Relaxed structures: P63/mmc Tl(0001) on P63mc AlN(10-10)

11 cells of Tl(0001) on 8 of AlN(10-10), with [1-100] along [1-210]; the film is strained by +3.3% and +2.4% in the plane and −2.9% along its normal. The learned potential PET-MAD placed the film on the substrate, for up to three pairs of terminations. DFT then relaxed up to 6 Å on each side of the interface, with the rest of the substrate held and the rest of the film rigid, and the same atoms of each slab alone.

The interface (Al112N112Tl55), relaxed in r2SCAN+rVV10:
279
Lattice="-6.2031 0 0 -3.1016 -19.8872 0 0 0 44.8" pbc="T T F"
N -6.205 -16.799 7.263
N -3.103 -16.799 7.263
N -6.205 -11.828 7.263
N -3.103 -11.828 7.263
N -6.205 -6.856 7.263
N -3.103 -6.856 7.263
N -6.205 -1.884 7.263
N -3.103 -1.884 7.263
Al -6.206 -15.049 7.459
Al -3.104 -15.049 7.459
Al -6.206 -10.077 7.459
Al -3.104 -10.077 7.459
Al -6.206 -5.106 7.459
Al -3.104 -5.106 7.459
Al -6.206 -0.134 7.459
Al -3.104 -0.134 7.459
Al -7.755 -17.383 8.029
Al -4.653 -17.383 8.029
Al -7.755 -12.411 8.029
Al -4.653 -12.411 8.029
Al -4.653 -7.439 8.029
Al -1.552 -7.439 8.029
Al -4.653 -2.468 8.029
Al -1.552 -2.468 8.029
N -7.757 -19.283 8.092
N -4.655 -19.283 8.092
N -7.757 -14.311 8.092
N -4.655 -14.311 8.092
N -4.655 -9.339 8.092
N -1.553 -9.339 8.092
N -4.655 -4.367 8.092
N -1.553 -4.367 8.092
N -7.755 -16.822 9.902
N -4.654 -16.822 9.902
Al -7.755 -14.938 9.938
Al -4.654 -14.938 9.938
N -7.755 -11.851 9.902
N -4.654 -11.851 9.902
Al -7.755 -9.966 9.938
Al -4.654 -9.966 9.938
N -4.654 -6.879 9.902
N -1.552 -6.879 9.902
Al -4.654 -4.994 9.938
Al -1.552 -4.994 9.938
N -4.654 -1.907 9.902
N -1.552 -1.907 9.902
Al -4.654 -0.023 9.938
Al -1.552 -0.023 9.938
N -6.205 -19.301 10.789
N -3.103 -19.301 10.789
Al -6.204 -17.398 10.785
Al -3.103 -17.398 10.785
N -6.205 -14.329 10.789
N -3.103 -14.329 10.789
Al -6.204 -12.426 10.785
Al -3.103 -12.426 10.785
N -6.205 -9.357 10.789
N -3.103 -9.357 10.789
Al -6.204 -7.454 10.785
Al -3.103 -7.454 10.785
N -6.205 -4.386 10.789
N -3.103 -4.386 10.789
Al -6.204 -2.482 10.785
Al -3.103 -2.482 10.785
N -6.203 -16.821 12.583
N -3.102 -16.821 12.583
Al -6.203 -14.924 12.583
Al -3.102 -14.924 12.583
N -6.203 -11.849 12.583
N -3.102 -11.849 12.583
Al -6.203 -9.952 12.583
Al -3.102 -9.952 12.583
N -6.203 -6.878 12.583
N -3.102 -6.878 12.583
Al -6.203 -4.98 12.583
Al -3.102 -4.98 12.583
N -6.203 -1.906 12.583
N -3.102 -1.906 12.583
Al -6.203 -0.008 12.583
Al -3.102 -0.008 12.583
N -7.754 -19.307 13.478
N -4.652 -19.307 13.478
Al -7.754 -17.41 13.478
Al -4.652 -17.41 13.478
N -7.754 -14.335 13.478
N -4.652 -14.335 13.478
Al -7.754 -12.438 13.478
Al -4.652 -12.438 13.478
N -4.652 -9.364 13.478
N -1.551 -9.364 13.478
Al -4.652 -7.466 13.478
Al -1.551 -7.466 13.478
N -4.652 -4.392 13.478
N -1.551 -4.392 13.478
Al -4.652 -2.494 13.478
Al -1.551 -2.494 13.478
N -7.754 -16.821 15.269
N -4.652 -16.821 15.269
Al -7.754 -14.924 15.269
Al -4.652 -14.924 15.269
N -7.754 -11.849 15.269
N -4.652 -11.849 15.269
Al -7.754 -9.952 15.269
Al -4.652 -9.952 15.269
N -4.652 -6.878 15.269
N -1.551 -6.878 15.269
Al -4.652 -4.98 15.269
Al -1.551 -4.98 15.269
N -4.652 -1.906 15.269
N -1.551 -1.906 15.269
Al -4.652 -0.008 15.269
Al -1.551 -0.008 15.269
N -6.203 -19.307 16.164
N -3.102 -19.307 16.164
Al -6.203 -17.41 16.164
Al -3.102 -17.41 16.164
N -6.203 -14.335 16.164
N -3.102 -14.335 16.164
Al -6.203 -12.438 16.164
Al -3.102 -12.438 16.164
N -6.203 -9.364 16.164
N -3.102 -9.364 16.164
Al -6.203 -7.466 16.164
Al -3.102 -7.466 16.164
N -6.203 -4.392 16.164
N -3.102 -4.392 16.164
Al -6.203 -2.494 16.164
Al -3.102 -2.494 16.164
N -6.203 -16.821 17.955
N -3.102 -16.821 17.955
Al -6.203 -14.924 17.955
Al -3.102 -14.924 17.955
N -6.203 -11.849 17.955
N -3.102 -11.849 17.955
Al -6.203 -9.952 17.955
Al -3.102 -9.952 17.955
N -6.203 -6.878 17.955
N -3.102 -6.878 17.955
Al -6.203 -4.98 17.955
Al -3.102 -4.98 17.955
N -6.203 -1.906 17.955
N -3.102 -1.906 17.955
Al -6.203 -0.008 17.955
Al -3.102 -0.008 17.955
N -7.754 -19.307 18.85
N -4.652 -19.307 18.85
Al -7.754 -17.41 18.85
Al -4.652 -17.41 18.85
N -7.754 -14.335 18.85
N -4.652 -14.335 18.85
Al -7.754 -12.438 18.85
Al -4.652 -12.438 18.85
N -4.652 -9.364 18.85
N -1.551 -9.364 18.85
Al -4.652 -7.466 18.85
Al -1.551 -7.466 18.85
N -4.652 -4.392 18.85
N -1.551 -4.392 18.85
Al -4.652 -2.494 18.85
Al -1.551 -2.494 18.85
N -7.752 -16.818 20.647
N -4.65 -16.819 20.645
Al -4.651 -14.917 20.65
N -7.751 -11.847 20.644
N -4.65 -11.848 20.648
Al -7.752 -9.945 20.65
N -4.649 -6.873 20.643
N -1.548 -6.876 20.646
Al -1.549 -4.976 20.65
N -4.65 -1.902 20.643
N -1.549 -1.899 20.641
Al -4.651 -0.001 20.649
Al -1.55 0.001 20.65
Al -7.752 -14.917 20.651
Al -4.65 -9.947 20.651
Al -4.651 -4.973 20.651
N -6.204 -19.304 21.533
N -3.099 -19.304 21.534
Al -6.201 -17.414 21.528
Al -3.1 -17.414 21.529
N -6.201 -14.335 21.535
N -3.101 -14.336 21.535
Al -6.202 -12.444 21.529
Al -3.096 -12.445 21.527
N -6.201 -9.362 21.533
N -3.1 -9.361 21.533
Al -6.197 -7.472 21.524
Al -3.101 -7.472 21.525
N -6.204 -4.389 21.534
N -3.098 -4.39 21.533
Al -6.204 -2.501 21.518
Al -3.096 -2.501 21.517
N -6.191 -16.803 23.342
N -3.106 -16.804 23.345
N -6.207 -11.826 23.342
N -3.085 -11.825 23.337
N -6.188 -6.85 23.333
N -3.102 -6.849 23.337
N -6.202 -1.879 23.326
N -3.094 -1.88 23.326
Al -6.198 -19.871 23.363
Al -3.104 -19.871 23.363
Al -6.198 -14.905 23.367
Al -3.101 -14.905 23.368
Al -6.205 -9.929 23.366
Al -3.092 -9.929 23.366
Al -6.193 -4.955 23.371
Al -3.105 -4.954 23.369
Al -4.649 -17.491 24.13
Al -7.748 -17.447 24.143
Al -7.748 -12.51 24.144
Al -4.643 -12.471 24.113
Al -4.645 -7.524 24.148
Al -1.541 -7.507 24.089
Al -4.647 -2.555 24.061
Al -1.545 -2.542 24.143
N -7.753 -19.269 24.171
N -4.652 -19.305 24.18
N -7.751 -14.329 24.173
N -4.65 -14.287 24.162
N -4.649 -9.345 24.169
N -1.547 -9.316 24.158
N -4.649 -4.354 24.163
N -1.548 -4.361 24.175
Tl -7.764 -15.635 26.484
Tl -4.695 -10.424 26.504
Tl -1.612 -0.959 26.495
Tl -7.808 -19.674 26.63
Tl -1.629 -5.166 26.558
Tl -4.699 -14.166 26.689
Tl -1.617 -8.85 26.723
Tl -4.717 -3.461 26.802
Tl -4.769 -6.809 26.872
Tl -4.617 -17.572 26.989
Tl -7.812 -12.222 26.956
Tl -2.562 -3.356 29.337
Tl -5.735 -19.637 29.389
Tl -8.718 -17.817 29.405
Tl -2.63 -14.244 29.369
Tl -5.687 -12.377 29.438
Tl -5.726 -8.83 29.359
Tl -2.624 -6.973 29.44
Tl -5.766 -5.187 29.442
Tl -5.767 -1.561 29.431
Tl -5.783 -15.977 29.472
Tl -2.675 -10.576 29.452
Tl -7.737 -19.643 32.048
Tl -4.636 -17.835 32.048
Tl -7.737 -16.027 32.048
Tl -4.636 -14.219 32.048
Tl -7.737 -12.411 32.048
Tl -4.636 -10.603 32.048
Tl -1.534 -8.796 32.048
Tl -4.636 -6.988 32.048
Tl -1.534 -5.18 32.048
Tl -4.636 -3.372 32.048
Tl -1.534 -1.564 32.048
Tl -5.661 -19.646 34.701
Tl -8.762 -17.838 34.701
Tl -5.661 -16.03 34.701
Tl -2.559 -14.222 34.701
Tl -5.661 -12.414 34.701
Tl -2.559 -10.606 34.701
Tl -5.661 -8.798 34.701
Tl -2.559 -6.99 34.701
Tl -5.661 -5.182 34.701
Tl -2.559 -3.374 34.701
Tl -5.66 -1.566 34.701
Tl -7.735 -19.645 37.433
Tl -4.633 -17.837 37.433
Tl -7.735 -16.029 37.433
Tl -4.633 -14.222 37.433
Tl -7.735 -12.414 37.433
Tl -4.633 -10.606 37.433
Tl -1.532 -8.798 37.433
Tl -4.633 -6.99 37.433
Tl -1.532 -5.182 37.433
Tl -4.633 -3.374 37.433
Tl -1.532 -1.566 37.433

The strained slab of P63/mmc Tl(0001) alone (Tl55), relaxed in r2SCAN+rVV10:
55
Lattice="-6.2031 0 0 -3.1016 -19.8872 0 0 0 24" pbc="T T F"
Tl -7.781 -19.652 6.778
Tl -4.676 -17.84 6.78
Tl -7.774 -16.032 6.779
Tl -4.673 -14.218 6.777
Tl -7.776 -12.41 6.778
Tl -4.673 -10.602 6.775
Tl -1.574 -8.794 6.773
Tl -4.679 -6.992 6.776
Tl -1.579 -5.182 6.775
Tl -4.681 -3.382 6.774
Tl -1.579 -1.57 6.775
Tl -5.731 -19.658 9.447
Tl -8.831 -17.849 9.448
Tl -5.727 -16.039 9.447
Tl -2.626 -14.233 9.447
Tl -5.73 -12.423 9.447
Tl -2.63 -10.614 9.447
Tl -5.734 -8.81 9.447
Tl -2.632 -7.001 9.446
Tl -5.735 -5.195 9.448
Tl -2.633 -3.385 9.447
Tl -5.733 -1.581 9.446
Tl -7.777 -19.663 12.006
Tl -4.676 -17.855 12.006
Tl -7.777 -16.047 12.006
Tl -4.676 -14.239 12.006
Tl -7.777 -12.431 12.006
Tl -4.676 -10.623 12.006
Tl -1.574 -8.816 12.006
Tl -4.676 -7.008 12.006
Tl -1.574 -5.2 12.006
Tl -4.676 -3.392 12.006
Tl -1.574 -1.584 12.006
Tl -5.7 -19.666 14.659
Tl -8.802 -17.858 14.659
Tl -5.7 -16.05 14.659
Tl -2.599 -14.242 14.659
Tl -5.7 -12.434 14.659
Tl -2.599 -10.626 14.659
Tl -5.7 -8.818 14.659
Tl -2.599 -7.01 14.659
Tl -5.7 -5.202 14.659
Tl -2.599 -3.394 14.659
Tl -5.7 -1.587 14.659
Tl -7.775 -19.665 17.391
Tl -4.673 -17.857 17.391
Tl -7.775 -16.049 17.391
Tl -4.673 -14.242 17.391
Tl -7.775 -12.434 17.391
Tl -4.673 -10.626 17.391
Tl -1.572 -8.818 17.391
Tl -4.673 -7.01 17.391
Tl -1.572 -5.202 17.391
Tl -4.673 -3.394 17.391
Tl -1.572 -1.586 17.391
